Relaxed structures from a DFT study of interstitial O next to interstitial O in Ge (Fd-3m); at the measured lattice

They can include metastable forms, forms that only their symmetry keeps from distorting, and reference structures, such as a clean host or a free molecule. Many lattices were held, and may come from another functional. Learned potentials proposed many of the starting structures, and made any amorphous part.

A supercell with the defect (216 Ge and 2 O atoms), relaxed in r2SCAN:
218
Lattice="-16.9712 0.0001 0 -0.0001 16.9732 0 0 0 -16.9735" pbc="T T T"
Ge -16.255 0.719 -16.266
Ge -10.581 0.749 -16.259
Ge -4.955 0.722 -16.267
Ge -2.12 3.549 -16.272
Ge -13.445 3.551 -16.266
Ge -7.772 3.553 -16.272
Ge -16.284 6.369 -16.271
Ge -10.616 6.367 -16.28
Ge -4.949 6.358 -16.288
Ge -13.441 9.214 -16.26
Ge -7.788 9.196 -16.262
Ge -10.599 12.031 -16.255
Ge -4.986 12.035 -16.252
Ge -7.79 14.869 -16.257
Ge -2.136 14.868 -16.271
Ge -13.349 14.939 -16.246
Ge -2.291 9.155 -16.089
Ge -15.957 12.181 -16.109
Ge -12.031 2.135 -14.855
Ge -6.362 2.139 -14.853
Ge -0.706 2.131 -14.86
Ge -14.86 4.967 -14.851
Ge -9.202 4.954 -14.867
Ge -3.528 4.967 -14.857
Ge -12.021 7.789 -14.866
Ge -6.367 7.772 -14.866
Ge -0.73 13.406 -14.884
Ge -0.698 7.796 -14.834
Ge -9.19 10.613 -14.839
Ge -11.997 13.456 -14.835
Ge -6.385 13.452 -14.838
Ge -14.842 16.28 -14.845
Ge -9.191 16.287 -14.842
Ge -3.545 16.277 -14.846
Ge -14.734 10.621 -14.728
Ge -3.65 10.627 -14.749
Ge -7.781 6.356 -13.453
Ge -16.267 14.823 -13.463
Ge -13.438 0.721 -13.426
Ge -7.77 0.721 -13.432
Ge -2.115 0.706 -13.443
Ge -16.275 3.546 -13.438
Ge -10.61 3.541 -13.445
Ge -4.937 3.542 -13.445
Ge -13.436 6.379 -13.445
Ge -2.123 6.38 -13.428
Ge -16.256 9.213 -13.418
Ge -10.601 9.185 -13.434
Ge -5.026 9.183 -13.376
Ge -7.789 12.03 -13.418
Ge -2.137 12.018 -13.419
Ge -10.597 14.868 -13.419
Ge -4.959 14.859 -13.427
Ge -13.349 12.042 -13.349
Ge -14.857 2.134 -12.023
Ge -9.193 2.132 -12.027
Ge -3.529 2.121 -12.034
Ge -6.363 4.947 -12.04
Ge -12.02 4.959 -12.037
Ge -0.715 4.956 -12.019
Ge -14.839 7.788 -12.017
Ge -9.181 7.772 -12.031
Ge -3.549 7.784 -12.012
Ge -11.962 10.604 -11.972
Ge -6.406 10.613 -11.979
Ge -0.711 10.613 -12.005
Ge -14.843 13.443 -12.009
Ge -9.19 13.448 -12.002
Ge -3.545 13.444 -12.013
Ge -0.704 16.239 -12.049
Ge -12.022 16.279 -12.012
Ge -6.363 16.278 -12.011
Ge -16.261 0.672 -10.641
Ge -10.597 0.71 -10.604
Ge -4.936 0.709 -10.605
Ge -13.424 3.536 -10.618
Ge -7.772 3.535 -10.615
Ge -2.126 3.529 -10.614
Ge -16.253 6.358 -10.613
Ge -10.597 6.359 -10.619
Ge -4.965 6.356 -10.612
Ge -13.422 9.195 -10.597
Ge -7.807 9.19 -10.583
Ge -2.131 9.192 -10.595
Ge -16.257 12.02 -10.594
Ge -10.583 12.03 -10.566
Ge -4.956 12.019 -10.594
Ge -2.115 14.842 -10.605
Ge -13.439 14.863 -10.595
Ge -7.77 14.855 -10.593
Ge -12.017 2.119 -9.197
Ge -6.363 2.117 -9.199
Ge -0.713 2.073 -9.244
Ge -14.839 4.941 -9.204
Ge -9.185 4.947 -9.2
Ge -3.547 4.944 -9.204
Ge -12.003 7.772 -9.201
Ge -6.378 7.77 -9.194
Ge -0.705 7.766 -9.204
Ge -14.844 10.6 -9.184
Ge -9.192 10.607 -9.16
Ge -3.542 10.607 -9.18
Ge -12.034 13.436 -9.183
Ge -6.361 13.435 -9.178
Ge -0.707 13.428 -9.182
Ge -14.857 16.265 -9.183
Ge -9.194 16.263 -9.185
Ge -3.528 16.257 -9.195
Ge -16.255 3.461 -7.852
Ge -13.425 0.694 -7.778
Ge -7.773 0.699 -7.779
Ge -2.124 0.7 -7.783
Ge -10.597 3.527 -7.786
Ge -4.96 3.533 -7.781
Ge -2.128 6.349 -7.797
Ge -13.418 6.358 -7.794
Ge -7.789 6.361 -7.769
Ge -16.264 9.176 -7.784
Ge -10.61 9.185 -7.766
Ge -4.961 9.179 -7.784
Ge -13.445 12.02 -7.764
Ge -7.773 12.015 -7.762
Ge -2.122 12.014 -7.765
Ge -16.272 14.847 -7.767
Ge -10.612 14.841 -7.775
Ge -4.937 14.843 -7.772
Ge -0.723 4.839 -6.478
Ge -14.838 2.113 -6.377
Ge -9.186 2.115 -6.369
Ge -3.546 2.114 -6.374
Ge -12.01 4.943 -6.375
Ge -6.365 4.951 -6.364
Ge -14.836 7.761 -6.386
Ge -3.531 7.778 -6.38
Ge -12.031 10.595 -6.365
Ge -6.364 10.595 -6.362
Ge -0.706 10.588 -6.367
Ge -9.203 13.424 -6.364
Ge -12.018 16.253 -6.359
Ge -6.364 16.25 -6.37
Ge -0.711 16.27 -6.361
Ge -9.195 7.778 -6.348
Ge -14.858 13.438 -6.349
Ge -3.528 13.433 -6.348
Ge -16.222 6.186 -5.125
Ge -16.251 0.702 -4.956
Ge -10.597 0.693 -4.954
Ge -4.964 0.703 -4.959
Ge -13.416 3.519 -4.958
Ge -7.79 3.543 -4.952
Ge -2.127 3.518 -4.964
Ge -4.938 6.358 -4.956
Ge -2.093 9.152 -4.952
Ge -4.948 12 -4.953
Ge -7.781 14.834 -4.958
Ge -10.623 6.367 -4.946
Ge -13.453 9.198 -4.95
Ge -7.776 9.188 -4.935
Ge -16.282 12.016 -4.946
Ge -10.617 12.008 -4.949
Ge -13.434 14.842 -4.936
Ge -2.121 14.86 -4.935
Ge -0.663 7.55 -3.766
Ge -0.705 2.113 -3.551
Ge -14.835 4.925 -3.557
Ge -12.002 2.115 -3.545
Ge -6.378 2.121 -3.546
Ge -3.53 4.94 -3.539
Ge -9.195 4.967 -3.537
Ge -12.04 7.783 -3.536
Ge -6.344 7.78 -3.536
Ge -14.855 10.626 -3.532
Ge -9.199 10.604 -3.531
Ge -3.522 10.594 -3.546
Ge -12.02 13.425 -3.527
Ge -6.368 13.424 -3.544
Ge -0.694 13.455 -3.521
Ge -14.837 16.274 -3.531
Ge -9.181 16.258 -3.543
Ge -3.548 16.278 -3.533
Ge -16.177 8.912 -2.406
Ge -2.091 6.362 -2.16
Ge -2.29 12.201 -2.158
Ge -13.421 0.718 -2.12
Ge -7.807 0.731 -2.123
Ge -2.131 0.72 -2.121
Ge -16.263 3.529 -2.137
Ge -10.612 3.549 -2.128
Ge -4.961 3.532 -2.136
Ge -13.456 6.367 -2.12
Ge -7.777 6.379 -2.126
Ge -10.625 9.195 -2.12
Ge -4.94 9.2 -2.111
Ge -13.441 12.03 -2.1
Ge -7.791 12.025 -2.118
Ge -16.256 14.873 -2.103
Ge -10.6 14.854 -2.126
Ge -5.027 14.912 -2.132
O -0.898 9.393 -1.945
Ge -14.843 2.132 -0.715
Ge -3.542 2.138 -0.709
Ge -9.192 2.158 -0.709
Ge -0.705 4.948 -0.728
Ge -12.032 4.955 -0.721
Ge -6.367 4.954 -0.722
Ge -14.859 7.786 -0.691
Ge -9.199 7.789 -0.713
Ge -3.524 7.766 -0.72
Ge -12.018 10.622 -0.696
Ge -6.374 10.61 -0.707
Ge -1.228 10.622 -0.691
Ge -9.191 13.45 -0.702
Ge -3.65 13.542 -0.688
Ge -14.736 13.565 -0.698
Ge -11.962 16.319 -0.713
Ge -6.405 16.312 -0.701
Ge -0.711 16.286 -0.704
O -16.474 10.946 -0.357
